Relaxed surfaces of Ba3AlNO3H2 (Cmce)

Miller indices refer to the conventional cell with roughly a = 10.3 Å, b = 10.2 Å, c = 11.7 Å. A slab's termination, or an adsorbate's site, needn't be the most stable one. Unless it was free, the lattice is the bulk crystal's, which may come from another functional.

A (111) slab (8 Al, 24 Ba, 16 H, 8 N and 24 O atoms), relaxed in r2SCAN+rVV10 with the first 32 atoms held:
80
Lattice="7.2774 0 0 0.09 13.7329 0 0 0 28.1592" pbc="T T F"
Ba 5.927 5.362 12.049
Ba 2.334 12.228 12.049
O 0.792 10.067 12.23
O 4.61 3.08 12.423
Ba 7.091 1.652 12.492
Al 7.133 8.568 12.52
Al 3.558 1.643 12.614
Ba 3.601 8.462 12.581
O 4.499 0.145 12.8
N 0.908 7.055 12.831
Ba 2.3 4.657 12.995
Ba 5.984 11.687 13.097
H 1.506 7.222 13.65
O 6.081 9.026 13.895
O 2.622 2.039 14.088
H 7.142 4.093 14.08
O 4.386 6.147 14.071
H 3.549 10.96 14.08
O 1.016 12.893 14.264
H 5.501 0.964 14.509
Ba 1.114 10.232 15.062
Ba 4.707 3.529 15.164
N 6.1 1.131 15.328
O 2.509 8.041 15.359
Al 3.45 6.543 15.546
Al 7.242 13.351 15.639
Ba 3.497 13.457 15.578
O 2.398 5.106 15.737
Ba 7.194 6.535 15.667
O 6.306 11.853 15.929
Ba 1.08 2.825 16.11
Ba 4.764 9.691 16.11
H 3.771 1.082 8.008
H 6.236 4.993 8.086
O 5.095 9.967 8.527
Ba 1.291 0.6 8.671
O 1.57 3.134 8.664
Ba 4.85 7.546 8.876
N 6.34 5 9.111
O 2.537 11.754 9.266
Ba 3.989 3.259 9.473
Al 3.634 10.364 9.471
Al 0.123 3.488 9.58
O 2.66 8.808 9.571
Ba 0.251 10.328 9.618
O 6.47 1.948 9.793
Ba 4.834 13.478 9.924
Ba 1.182 6.635 10.036
H 2 2.042 10.797
H 3.573 5.98 10.8
H 7.239 12.791 10.772
O 6.319 8.056 10.993
N 2.57 1.236 11.078
H 5.203 10.107 11.126
N 4.421 10.775 11.141
O 0.661 4.002 11.21
O 6.358 4.354 16.958
N 2.66 11.028 16.988
H 1.888 11.707 17.038
O 0.746 0.127 17.124
N 4.401 6.96 17.114
H 7.158 9.04 17.346
H 3.436 2.337 17.42
H 4.996 6.165 17.374
Ba 5.836 1.481 18.218
Ba 2.278 8.504 18.183
Ba 3.05 4.801 18.526
O 0.634 6.316 18.474
O 4.333 13.034 18.462
Al 6.896 4.783 18.614
Ba 6.823 11.7 18.649
Al 3.447 11.48 18.65
O 4.517 10.048 18.897
N 0.681 3.295 19.03
Ba 2.062 0.531 19.393
Ba 5.85 7.71 19.353
O 5.429 5.253 19.502
O 2.005 11.731 19.623
H 0.706 3.141 20.045
H 6.893 0.145 20.093

A (110) slab (8 Al, 24 Ba, 16 H, 8 N and 24 O atoms), relaxed in r2SCAN+rVV10:
80
Lattice="7.2774 0 0 0 11.6464 0 0 0 29.9474" pbc="T T F"
H 2.144 7.862 7.588
Ba 2.878 11.579 8.19
Ba 4.247 5.713 8.279
O 4.487 1.788 8.58
N 2.443 7.709 8.552
O 2.345 3.967 8.717
O 4.783 9.783 8.836
H 0.233 0.031 9.26
H 6.793 5.969 9.34
Al 3.445 2.849 9.533
Ba 0.084 2.902 9.635
Al 3.549 8.771 9.59
Ba 7.26 8.835 9.648
O 2.481 1.65 10.437
O 2.584 9.983 10.499
N 4.409 4.064 10.569
Ba 4.877 0.102 10.703
Ba 2.071 5.845 10.746
O 4.234 7.544 10.676
H 5.143 3.539 11.06
H 5.476 9.238 11.549
Ba 1.158 0.011 11.882
Ba 5.8 5.957 11.922
O 0.651 4.066 12.013
N 6.116 9.785 12.138
O 6.129 1.788 12.153
O 0.891 7.604 12.262
Al 7.037 2.971 13.109
Ba 3.379 8.723 13.093
H 3.499 11.62 13.137
Ba 3.536 2.91 13.169
H 3.395 5.812 13.169
Al 7.137 8.688 13.237
O 5.984 4.094 14.018
N 0.842 1.876 14.17
O 0.817 9.862 14.163
O 6.206 7.566 14.266
Ba 5.867 -0.001 14.396
Ba 0.993 5.729 14.376
H 1.439 2.466 14.761
H 1.795 8.29 15.186
Ba 4.644 5.823 15.552
Ba 2.241 11.552 15.572
O 4.306 1.743 15.681
O 2.417 4.039 15.785
N 2.392 7.699 15.777
O 4.527 9.917 15.929
Al 3.375 2.864 16.71
H 7.012 5.797 16.81
Ba 6.975 8.733 16.779
Al 3.474 8.794 16.838
H 7.116 11.635 16.778
Ba 7.132 2.9 16.855
O 2.343 1.781 17.686
N 4.396 3.962 17.81
O 4.382 7.611 17.794
O 2.583 9.889 17.935
Ba 4.712 0.134 18.025
Ba 2.076 5.835 18.066
H 5.035 3.415 18.398
H 5.369 9.362 18.887
Ba 1.163 0.022 19.201
Ba 5.634 5.925 19.245
O 6.277 1.721 19.272
O 0.65 4.159 19.448
N 6.102 9.887 19.378
O 0.753 7.473 19.51
Ba 3.251 3.012 20.3
Ba 3.15 8.726 20.313
Al 6.962 2.948 20.357
Al 7.066 8.673 20.414
H 3.719 0.146 20.607
H 3.001 5.854 20.687
O 5.728 3.96 21.112
O 0.888 9.79 21.23
N 0.791 1.886 21.395
O 6.024 7.611 21.367
Ba 6.265 11.536 21.668
Ba 0.356 5.756 21.757
H 1.09 2.039 22.36

A (111) slab (8 Al, 24 Ba, 16 H, 8 N and 24 O atoms), relaxed in r2SCAN+rVV10 with the first 32 atoms held:
80
Lattice="7.2774 0 0 0.09 13.7329 0 0 0 28.3123" pbc="T T F"
Ba 1.114 10.232 12.053
Ba 4.707 3.529 12.155
N 6.1 1.131 12.319
O 2.509 8.041 12.35
Al 3.45 6.543 12.537
Al 7.242 13.351 12.63
Ba 3.497 13.457 12.569
O 2.398 5.106 12.727
Ba 7.194 6.535 12.658
O 6.306 11.853 12.92
Ba 1.08 2.825 13.101
Ba 4.764 9.691 13.101
N 4.501 6.927 14.032
O 0.815 0.107 14.058
H 1.908 11.946 14.071
H 3.459 2.165 14.156
H 5.1 6.118 14.241
H 7.142 9.032 14.156
O 6.103 4.223 14.254
N 2.506 11.136 14.28
Ba 5.838 1.506 15.212
Ba 2.244 8.372 15.212
O 0.702 6.211 15.392
O 4.61 12.957 15.585
Ba 3.511 4.607 15.743
Al 7.043 4.712 15.683
Ba 7.091 11.529 15.654
Al 3.558 11.52 15.776
N 0.818 3.199 15.993
O 4.499 10.022 15.963
Ba 2.21 0.801 16.157
Ba 5.894 7.831 16.259
H 2.246 1.842 7.559
H 7.08 13.023 8.176
N 2.032 1.798 8.558
O 5.692 8.019 8.56
Ba 2.158 12.435 8.95
Ba 5.909 5.548 9.021
O 0.874 9.932 9.36
O 4.685 2.999 9.514
Ba 6.91 1.483 9.57
Al 7.062 8.515 9.574
Al 3.472 1.67 9.698
Ba 3.518 8.45 9.73
N 0.771 6.895 9.818
O 4.2 0.045 9.911
Ba 2.278 4.538 9.945
Ba 5.981 11.651 10.028
H 1.441 7.074 10.576
H 3.549 10.922 10.866
H 7.161 4.122 10.975
O 4.285 6.138 10.97
O 6.19 9.021 11.091
O 0.932 12.913 11.171
O 2.706 2.088 11.279
H 5.427 0.965 11.565
H 1.498 3.383 16.736
O 4.223 2.352 17.056
O 6.119 5.137 17.183
O 0.826 8.896 17.226
O 2.662 11.934 17.288
H 7.035 0.297 17.414
H 3.458 7.069 17.41
H 5.614 10.836 17.635
Ba 1.029 6.464 18.215
O 2.615 4.342 18.443
N 6.287 11.054 18.38
Ba 4.678 13.396 18.445
Al 3.452 2.737 18.637
Ba 7.252 2.712 18.61
Al 7.23 9.457 18.731
O 2.264 1.417 18.828
Ba 3.541 9.74 18.753
O 6.181 7.991 18.988
Ba 4.758 5.675 19.28
Ba 1.141 12.401 19.429
N 4.901 2.916 19.796
O 1.276 9.875 19.789
H 3.55 11.95 20.191
H 4.664 2.77 20.781

A (010) slab (12 Al, 36 Ba, 24 H, 12 N and 36 O atoms), relaxed in r2SCAN+rVV10 with the first 54 atoms held:
120
Lattice="10.3552 0 0 0 11.6464 0 0 0 31.142" pbc="T T F"
Ba 5.178 0.096 12.243
Ba 0 5.727 12.243
H 0 2.426 12.802
H 5.178 3.397 12.802
Ba 2.589 8.735 13.014
Ba 7.766 8.735 13.014
H 2.589 0 13.088
H 7.766 0 13.088
H 2.589 5.823 13.088
H 7.766 5.823 13.088
Ba 2.589 2.912 13.162
Ba 7.766 2.912 13.162
H 0 8.249 13.373
H 5.178 9.22 13.373
Ba 5.178 5.919 13.932
Ba 0 11.55 13.932
O 5.178 1.797 14.229
O 0 4.026 14.229
N 0 7.674 14.225
N 5.178 9.796 14.225
O 1.397 1.737 15.485
O 8.958 1.737 15.485
O 3.78 4.086 15.485
O 6.575 4.086 15.485
Ba 3.407 0 15.645
Ba 6.949 0 15.645
Al 0 2.855 15.568
Al 5.178 2.969 15.568
Ba 1.771 5.823 15.645
Ba 8.584 5.823 15.645
Al 5.178 8.678 15.722
Al 0 8.792 15.722
O 3.78 7.561 15.804
O 6.575 7.561 15.804
O 1.397 9.909 15.804
O 8.958 9.909 15.804
N 5.178 1.85 17.064
N 0 3.973 17.064
O 0 7.62 17.06
O 5.178 9.849 17.06
Ba 0 0.096 17.357
Ba 5.178 5.727 17.357
H 5.178 2.426 17.916
H 0 3.397 17.916
Ba 2.589 8.735 18.128
Ba 7.766 8.735 18.128
H 2.589 0 18.202
H 7.766 0 18.202
H 2.589 5.823 18.202
H 7.766 5.823 18.202
Ba 2.589 2.912 18.276
Ba 7.766 2.912 18.276
H 5.178 8.249 18.487
H 0 9.22 18.487
H 2.792 0.352 7.808
H 2.385 5.472 7.808
H 8.094 5.862 7.852
H 7.439 11.608 7.852
H 4.73 7.727 8.273
H 0.448 9.742 8.273
Ba 2.589 2.912 8.383
Ba 7.766 2.912 8.377
Ba 7.766 8.735 8.36
Ba 0.133 6.035 8.834
Ba 5.044 11.435 8.834
O 10.3 2.014 9.049
O 5.233 3.809 9.049
N 5.337 7.874 9.075
N 10.196 9.595 9.075
Ba 3.46 5.953 10.342
Ba 1.717 11.516 10.342
Ba 8.651 0.014 10.437
O 3.787 1.659 10.395
O 6.58 1.655 10.377
O 1.391 4.165 10.395
O 8.953 4.168 10.377
Ba 6.882 5.809 10.437
Al 5.185 2.788 10.467
Al 10.348 3.035 10.467
Al 0.01 8.645 10.616
Al 5.168 8.825 10.616
O 8.915 7.567 10.66
O 6.618 9.902 10.66
O 1.352 7.488 10.801
O 3.825 9.981 10.801
N 10.334 1.881 11.928
N 5.199 3.943 11.928
O 5.186 7.62 11.924
O 10.347 9.85 11.924
Ba 10.354 5.933 18.981
Ba 5.179 11.537 18.981
O 0.048 1.791 19.318
O 5.13 4.032 19.318
N 5.235 7.793 19.405
N 10.297 9.677 19.405
O 3.778 1.62 20.513
O 6.47 1.688 20.531
O 9.062 4.136 20.531
O 1.399 4.203 20.513
Al 5.09 2.857 20.66
Al 0.087 2.966 20.66
Ba 8.651 0.178 20.855
Ba 6.882 5.645 20.855
Ba 3.494 5.93 20.923
Al 10.293 8.584 20.948
Al 5.24 8.886 20.948
Ba 1.684 11.539 20.923
O 1.273 7.389 21.004
O 3.905 10.081 21.004
O 8.938 7.351 21.189
O 6.595 10.119 21.189
N 0.104 1.838 22.089
N 5.074 3.985 22.089
O 5.583 7.665 22.163
O 9.95 9.805 22.163
Ba 5.064 0.314 22.292
Ba 0.113 5.509 22.292
Ba 7.766 8.735 22.935
H 0.172 2.063 23.079
H 5.006 3.76 23.079

A (221) slab (12 Al, 36 Ba, 24 H, 12 N and 36 O atoms), relaxed in r2SCAN+rVV10 with the first 46 atoms held:
120
Lattice="7.2774 0 0 0.09 24.403 0 0 0 27.2735" pbc="T T F"
O 4.499 3.719 11.661
O 6.306 15.837 11.727
H 7.142 7.862 11.9
H 3.549 20.063 11.9
O 2.509 12.005 12.139
O 0.792 24.29 12.073
O 0.905 18.047 12.326
O 2.622 5.877 12.428
Ba 4.764 13.791 12.449
Ba 5.894 1.674 12.502
Al 3.45 10.603 12.699
Al 7.133 22.913 12.733
Ba 7.194 10.625 12.819
H 1.908 16.218 12.818
Ba 3.601 22.827 12.819
H 5.501 4.943 13.107
Ba 4.707 7.59 13.092
Ba 5.927 19.692 13.088
O 2.398 9.261 13.247
N 2.506 15.487 13.224
O 0.926 3.136 13.326
N 0.908 21.528 13.416
H 3.459 1.218 13.637
H 7.142 13.42 13.637
N 6.1 5.312 13.857
O 6.081 23.704 13.947
N 4.501 11.353 14.049
O 4.61 17.579 14.026
Ba 1.08 7.148 14.185
Ba 2.3 19.25 14.181
H 1.506 21.897 14.166
Al 7.152 3.927 14.54
Ba 3.407 4.013 14.455
H 5.1 10.622 14.456
Ba 7.091 16.215 14.455
Al 3.558 16.237 14.574
Ba 1.024 0.763 14.771
Ba 2.244 13.049 14.825
O 4.386 20.963 14.846
O 6.103 8.793 14.948
O 4.499 14.835 15.134
O 6.216 2.55 15.2
H 3.459 6.777 15.373
H 7.142 18.978 15.373
O 0.702 11.003 15.546
O 2.509 23.121 15.612
H 3.399 9.039 8.498
O 5.685 11.142 8.498
O 5.112 23.214 8.545
O 2.51 0.716 8.828
O 0.849 12.982 8.809
Ba 6.535 14.79 8.848
Ba 4.274 2.579 8.946
H 2.188 4.816 8.953
Ba 3.392 11.651 9.252
H 6.111 18.417 9.337
Ba 5.805 8.764 9.446
Al 7.02 11.732 9.445
Al 3.659 23.824 9.38
Ba 0.23 24.048 9.419
Ba 4.839 20.981 9.502
N 2.46 4.397 9.845
H 3.929 14.628 9.93
O 1.122 16.452 9.945
O 2.677 22.357 9.866
H 6.879 2.318 9.999
N 0.686 10.261 10.136
N 6.134 18.573 10.357
O 4.819 6.383 10.642
Ba 2.303 8.19 10.632
H 1.4 10.716 10.721
O 6.29 12.715 10.775
Ba 1.157 20.465 10.82
N 4.328 0.293 10.862
H 5.235 24.093 11.026
Al 3.611 5.159 11.091
Ba 3.647 17.027 11.112
Al 7.261 17.198 11.055
Ba 7.193 5.018 11.227
Ba 1.211 14.026 11.297
Ba 2.207 1.977 11.405
O 4.321 9.796 11.357
O 6.301 21.998 11.425
O 0.753 4.817 15.816
Ba 4.753 0.545 15.919
Ba 5.901 12.785 15.918
O 2.757 17.073 15.973
Ba 3.31 9.735 16.126
Ba 7.061 21.936 16.082
Al 7.03 9.633 16.207
Al 3.404 21.695 16.202
H 1.768 2.664 16.281
N 2.592 2.056 16.379
O 0.743 14.4 16.374
Ba 5.824 6.348 16.519
Ba 4.702 18.737 16.542
H 5.561 16.233 16.664
O 2.27 20.382 16.663
N 0.97 8.418 16.976
H 0.05 0.024 17.242
O 4.245 4.43 17.247
O 5.9 10.426 17.323
N 6.234 16.656 17.317
H 2.988 12.27 17.411
N 4.645 22.304 17.421
Ba 1.129 18.103 17.709
Al 3.369 2.986 17.829
Ba 3.503 14.934 17.807
Al 7.29 15.139 17.839
Ba 2.084 5.832 17.884
H 0.619 8.215 17.921
Ba 6.763 3.049 17.969
Ba 2.586 0.002 18.33
O 4.44 1.691 18.39
O 6.275 13.813 18.434
H 4.719 22.074 18.412
Ba 0.35 11.78 18.536
O 1.95 3.446 18.747
H 6.902 5.626 18.722
O 1.39 15.828 18.721

A (010) slab (12 Al, 36 Ba, 24 H, 12 N and 36 O atoms), relaxed in r2SCAN+rVV10:
120
Lattice="10.3552 0 0 0 11.6464 0 0 0 31.142" pbc="T T F"
H 7.593 0.215 7.811
H 2.415 5.608 7.811
Ba 7.856 2.787 8.297
Ba 2.679 3.036 8.297
H 4.622 7.852 8.37
H 9.799 9.618 8.37
Ba 0.223 6.576 8.654
Ba 5.4 10.894 8.654
O 0.326 2.007 8.85
O 5.503 3.816 8.85
N 5.338 8.078 9.059
N 0.161 9.391 9.059
O 4.027 1.463 9.82
O 9.205 4.36 9.82
Al 5.3 2.724 10.215
Al 0.123 3.099 10.215
Ba 6.96 6.048 10.249
Ba 1.783 11.421 10.249
O 6.778 1.731 10.422
O 1.6 4.092 10.422
Ba 3.465 5.955 10.398
Ba 8.643 11.515 10.398
Al 10.341 8.645 10.718
Al 5.163 8.825 10.718
O 1.335 7.456 10.832
O 6.513 10.013 10.832
O 8.943 7.564 10.932
O 3.765 9.906 10.932
N 10.174 1.975 11.691
N 4.997 3.848 11.691
O 5.283 7.541 11.925
O 0.105 9.928 11.925
Ba 5.138 0.181 12.162
Ba 10.316 5.642 12.162
H 10.28 2.514 12.561
H 5.103 3.309 12.561
H 2.52 0.204 12.94
H 7.698 5.619 12.94
H 7.782 0.01 13.017
H 2.604 5.813 13.017
Ba 7.703 2.835 13.097
Ba 2.525 2.988 13.097
Ba 2.535 8.743 13.095
Ba 7.713 8.727 13.095
H 10.298 8.124 13.28
H 5.12 9.345 13.28
Ba 10.343 0.006 13.826
Ba 5.165 5.817 13.826
O 5.215 1.873 14.163
O 0.037 3.951 14.163
N 10.29 7.606 14.164
N 5.113 9.863 14.164
O 8.921 1.742 15.465
Al 10.326 2.846 15.548
Al 5.149 2.977 15.548
O 3.744 4.081 15.465
Ba 3.377 0 15.571
Ba 6.914 0 15.571
O 1.366 1.724 15.562
O 6.544 4.099 15.562
Ba 1.736 5.823 15.571
Ba 8.555 5.823 15.571
O 6.544 7.547 15.58
Al 5.149 8.67 15.594
Al 10.326 8.8 15.594
O 1.366 9.922 15.58
O 3.744 7.566 15.677
O 8.921 9.904 15.677
N 5.113 1.783 16.978
N 10.29 4.04 16.978
O 0.037 7.696 16.979
O 5.215 9.774 16.979
Ba 5.165 5.829 17.316
Ba 10.343 11.64 17.316
H 5.12 2.301 17.862
H 10.298 3.522 17.862
Ba 2.535 2.903 18.047
Ba 7.713 2.92 18.047
Ba 2.525 8.658 18.045
Ba 7.703 8.811 18.045
H 2.604 5.833 18.125
H 7.782 11.636 18.125
H 7.698 6.028 18.202
H 2.52 11.442 18.202
H 5.103 8.337 18.581
H 10.28 9.132 18.581
Ba 10.316 6.004 18.98
Ba 5.138 11.466 18.98
O 0.105 1.718 19.217
O 5.283 4.105 19.217
N 4.997 7.798 19.451
N 10.174 9.671 19.451
O 3.765 1.74 20.21
O 8.943 4.083 20.21
O 6.513 1.633 20.31
O 1.335 4.19 20.31
Al 5.163 2.822 20.424
Al 10.341 3.001 20.424
Ba 8.643 0.132 20.744
Ba 3.465 5.692 20.744
O 1.6 7.554 20.72
O 6.778 9.915 20.72
Ba 1.783 0.225 20.893
Ba 6.96 5.598 20.893
Al 0.123 8.547 20.927
Al 5.3 8.922 20.927
O 9.205 7.287 21.322
O 4.027 10.183 21.322
N 0.161 2.255 22.083
N 5.338 3.568 22.083
O 5.503 7.83 22.292
O 0.326 9.64 22.292
Ba 5.4 0.752 22.488
Ba 0.223 5.071 22.488
H 9.799 2.029 22.772
H 4.622 3.795 22.772
Ba 2.679 8.61 22.845
Ba 7.856 8.86 22.845
H 2.415 6.038 23.331
H 7.593 11.431 23.331

A (001) slab (4 Al, 12 Ba, 8 H, 4 N and 12 O atoms), relaxed in r2SCAN+rVV10 with the first 14 atoms held:
40
Lattice="7.2774 0 0 -0.09 7.2768 0 0 0 27.4464" pbc="T T F"
O 0.995 1.007 11.926
N 6.19 6.267 11.873
O 4.7 2.77 11.986
O 2.712 4.734 11.986
Ba 2.39 2.42 13.627
H 3.639 0 13.723
Ba 6.017 1.244 13.723
H -0.045 3.638 13.723
Ba 1.17 6.032 13.723
Ba 4.797 4.857 13.819
O 4.476 2.543 15.461
O 2.488 4.507 15.461
O 6.193 6.27 15.52
N 0.998 1.01 15.574
H 4.117 7.245 7.306
Ba 4.613 2.401 8.176
Ba 6.301 6.11 8.161
O 6.224 0.941 9.548
N 2.696 2.618 9.733
O 4.835 4.539 9.696
O 0.868 6.27 9.756
H 1.996 1.996 10.132
Ba 3.275 7.051 10.613
Al 7.268 0.096 10.773
Ba 0.123 3.742 10.884
Al 3.707 3.696 10.867
H 5.578 5.683 11.293
H 1.578 1.611 16.17
Ba 3.811 0.09 16.648
Ba 7.017 3.53 16.602
Al 3.479 3.572 16.593
Al -0.085 7.186 16.685
H 5.207 5.283 17.379
O 6.273 0.987 17.701
N 4.476 4.662 17.715
O 2.333 2.74 17.758
O 1.005 6.363 17.887
Ba 2.466 4.777 19.3
Ba 0.706 1.178 19.373
H 1.084 3.263 20.874

A (001) slab (4 Al, 12 Ba, 8 H, 4 N and 12 O atoms), relaxed in r2SCAN+rVV10:
40
Lattice="7.2774 0 0 -0.09 7.2768 0 0 0 27.4464" pbc="T T F"
H 4.668 5.521 7.783
Ba 0.418 3.598 8.041
N 5.588 5.479 8.216
Al 6.702 6.857 8.335
O 6.575 1.247 8.699
O 0.814 6.158 9.093
O 2.457 2.94 9.34
Ba 4.736 2.252 10.491
Ba 1.273 1.145 10.673
H 7.101 3.588 10.727
Ba 2.307 4.88 10.889
Ba 5.913 5.935 11.106
H 3.625 7.215 11.107
O 6.455 1.016 12.497
O 4.574 4.409 12.543
O 0.854 6.166 12.592
N 2.428 2.59 12.691
H 1.892 1.911 13.242
Ba 7.09 3.476 13.612
Al 7.177 7.203 13.683
Al 3.583 3.564 13.763
Ba 3.406 7.114 13.835
H 5.485 5.549 14.204
N 6.022 6.228 14.755
O 0.98 0.77 14.903
O 4.537 2.527 14.854
O 2.771 4.655 14.949
Ba 2.319 2.296 16.34
H 0.032 3.576 16.339
Ba 5.99 1.242 16.558
H 3.418 7.226 16.719
Ba 4.867 4.784 16.773
Ba 1.052 5.89 16.955
O 6.05 6.578 18.106
O 4.497 2.519 18.354
O 2.891 4.885 18.748
Al 3.108 3.218 19.111
N 1.994 1.84 19.231
Ba 4.012 7.236 19.406
H 1.074 1.883 19.663

A (111) slab (12 Al, 36 Ba, 24 H, 12 N and 36 O atoms), relaxed in r2SCAN+rVV10 with the first 50 atoms held:
120
Lattice="7.2774 0 0 0.09 13.7329 0 0 0 34.3304" pbc="T T F"
Ba 5.984 11.687 13.097
H 1.506 7.222 13.65
O 6.081 9.026 13.895
O 2.622 2.039 14.088
H 7.142 4.093 14.08
O 4.386 6.147 14.071
H 3.549 10.96 14.08
O 1.016 12.893 14.264
H 5.501 0.964 14.509
Ba 1.114 10.232 15.062
Ba 4.707 3.529 15.164
N 6.1 1.131 15.328
O 2.509 8.041 15.359
Al 3.45 6.543 15.546
Al 7.242 13.351 15.639
Ba 3.497 13.457 15.578
O 2.398 5.106 15.737
Ba 7.194 6.535 15.667
O 6.306 11.853 15.929
Ba 1.08 2.825 16.11
Ba 4.764 9.691 16.11
N 4.501 6.927 17.041
O 0.815 0.107 17.067
H 1.908 11.946 17.08
H 3.459 2.165 17.165
H 7.142 9.032 17.165
O 6.103 4.223 17.263
H 5.1 6.118 17.25
N 2.506 11.136 17.289
Ba 5.838 1.506 18.221
Ba 2.244 8.372 18.221
O 0.702 6.211 18.401
O 4.61 12.957 18.594
Al 7.043 4.712 18.692
Ba 7.091 11.529 18.664
Ba 3.511 4.607 18.753
Al 3.558 11.52 18.785
N 0.818 3.199 19.002
O 4.499 10.022 18.972
Ba 2.21 0.801 19.166
Ba 5.894 7.831 19.269
H 1.416 3.366 19.821
O 5.991 5.17 20.067
O 4.296 2.291 20.243
H 7.053 0.237 20.251
H 3.459 7.104 20.251
O 2.622 11.916 20.259
O 0.926 9.037 20.435
H 5.501 10.841 20.68
Ba 1.024 6.376 21.233
H 3.764 1.092 8.005
H 6.231 5.008 8.073
O 5.088 9.99 8.536
Ba 1.286 0.614 8.658
O 1.573 3.156 8.684
Ba 4.836 7.561 8.875
N 6.329 5.011 9.098
O 2.528 11.769 9.266
Ba 3.996 3.267 9.48
Al 3.624 10.379 9.476
Al 0.113 3.505 9.58
O 2.653 8.824 9.575
Ba 0.256 10.329 9.617
O 6.473 1.954 9.776
Ba 4.834 13.478 9.911
Ba 1.168 6.628 10.051
H 2.003 2.043 10.78
H 3.556 5.98 10.785
H 7.233 12.792 10.771
O 6.296 8.056 10.998
N 2.533 1.218 11.085
H 5.189 10.127 11.124
N 4.405 10.794 11.149
O 0.617 4.018 11.221
Ba 5.861 5.397 12.057
Ba 2.323 12.27 12.051
O 0.796 10.044 12.212
Ba 7.108 1.683 12.443
O 4.572 3.075 12.35
Al 7.126 8.559 12.516
Al 3.55 1.629 12.604
Ba 3.57 8.52 12.583
O 4.51 0.147 12.764
N 0.918 7.062 12.821
Ba 2.288 4.635 13.01
Ba 4.734 13.388 21.334
N 6.098 11.002 21.507
O 2.389 4.163 21.592
Al 3.382 2.703 21.73
Ba 7.098 2.657 21.842
Ba 3.419 9.537 21.834
Al 7.166 9.499 21.819
O 2.38 1.246 22.022
O 6.22 8.014 22.121
Ba 4.734 5.836 22.253
Ba 1.091 12.626 22.295
O 6.299 0.464 23.127
N 2.595 7.153 23.159
H 1.803 7.806 23.23
N 4.386 3.139 23.263
O 0.77 10.003 23.298
H 4.934 2.318 23.546
H 7.092 5.201 23.523
H 3.442 12.178 23.611
Ba 2.215 4.63 24.336
Ba 5.841 11.365 24.412
O 0.551 2.447 24.647
O 4.245 9.171 24.631
Ba 2.959 0.941 24.679
Al 6.819 0.912 24.783
Al 3.372 7.608 24.828
Ba 6.736 7.836 24.837
O 4.458 6.194 25.074
N 0.686 13.153 25.216
Ba 5.784 3.846 25.525
Ba 2.072 10.397 25.593
O 5.345 1.386 25.656
O 1.927 7.865 25.793
H 0.719 13.015 26.234
H 6.895 10.013 26.28

A (111) slab (12 Al, 36 Ba, 24 H, 12 N and 36 O atoms), relaxed in r2SCAN+rVV10 with the first 48 atoms held:
120
Lattice="7.2774 0 0 0.09 13.7329 0 0 0 34.4836" pbc="T T F"
N 4.501 6.927 14.032
O 0.815 0.107 14.058
H 1.908 11.946 14.071
H 3.459 2.165 14.156
H 5.1 6.118 14.241
H 7.142 9.032 14.156
O 6.103 4.223 14.254
N 2.506 11.136 14.28
Ba 5.838 1.506 15.212
Ba 2.244 8.372 15.212
O 0.702 6.211 15.392
O 4.61 12.957 15.585
Ba 3.511 4.607 15.743
Al 7.043 4.712 15.683
Ba 7.091 11.529 15.654
Al 3.558 11.52 15.776
N 0.818 3.199 15.993
O 4.499 10.022 15.963
Ba 2.21 0.801 16.157
Ba 5.894 7.831 16.259
H 1.416 3.366 16.812
O 5.991 5.17 17.058
H 7.053 0.237 17.242
O 4.296 2.291 17.233
H 3.459 7.104 17.242
O 2.622 11.916 17.25
O 0.926 9.037 17.426
H 5.501 10.841 17.671
Ba 1.024 6.376 18.224
Ba 4.707 13.406 18.326
O 2.419 4.185 18.521
N 6.1 11.008 18.49
Al 3.36 2.687 18.708
Ba 3.407 9.601 18.74
Ba 7.104 2.679 18.829
Al 7.152 9.495 18.801
O 2.308 1.251 18.899
O 6.216 7.997 19.091
Ba 4.674 5.835 19.272
Ba 1.08 12.702 19.272
N 4.411 3.071 20.203
H 1.818 8.09 20.243
O 0.815 9.984 20.229
H 7.053 5.176 20.327
H 3.459 12.042 20.327
O 6.013 0.367 20.426
H 5.01 2.262 20.412
N 2.416 7.28 20.451
H 2.247 1.838 7.576
H 7.08 13.052 8.173
N 2.043 1.791 8.577
O 5.691 8.061 8.577
Ba 5.909 5.574 9.025
Ba 2.162 12.474 8.953
O 0.877 9.954 9.37
O 4.697 3.019 9.519
Ba 6.914 1.499 9.594
Al 7.071 8.533 9.586
Al 3.489 1.689 9.714
Ba 3.508 8.466 9.732
N 0.78 6.91 9.798
O 4.222 0.064 9.926
Ba 2.28 4.54 9.947
Ba 5.975 11.659 10.009
H 1.451 7.069 10.559
H 3.55 10.939 10.872
H 7.166 4.138 10.975
O 4.284 6.16 10.957
O 6.225 9.014 11.127
O 0.909 12.955 11.158
O 2.728 2.105 11.296
H 5.424 1.025 11.605
Ba 1.118 10.269 12.044
Ba 4.74 3.575 12.172
O 2.51 8.046 12.344
N 6.088 1.166 12.371
Al 3.436 6.544 12.52
Al 7.216 13.375 12.623
Ba 3.507 13.488 12.569
O 2.386 5.112 12.666
Ba 7.221 6.596 12.663
O 6.27 11.884 12.853
Ba 1.083 2.85 13.126
Ba 4.772 9.722 13.121
Ba 2.157 4.529 21.367
Ba 5.816 11.322 21.372
O 0.663 2.306 21.643
Ba 3.363 0.727 21.846
O 4.522 9.095 21.837
Al 6.98 0.822 21.86
Ba 7.021 7.629 21.864
Al 3.472 7.658 21.968
O 4.399 6.157 22.125
N 0.829 13.029 22.101
Ba 5.745 3.972 22.414
Ba 2.214 10.614 22.35
H 1.504 13.182 22.857
O 4.197 12.21 23.201
O 0.665 5.08 23.334
O 6.061 1.232 23.371
O 2.554 8.046 23.473
H 3.352 3.23 23.574
H 7.03 10.15 23.597
H 5.5 7.017 23.831
Ba 0.932 2.619 24.365
O 2.504 0.472 24.588
N 6.177 7.207 24.579
Ba 4.587 9.549 24.655
Al 3.434 12.602 24.78
Ba 7.244 12.588 24.752
Al 7.113 5.596 24.876
Ba 3.462 5.872 24.945
O 2.252 11.278 24.991
O 6.056 4.138 25.132
Ba 4.657 1.791 25.414
Ba 1.044 8.524 25.612
O 1.176 5.975 25.929
N 4.887 12.763 25.939
H 3.448 8.079 26.389
H 4.65 12.625 26.925
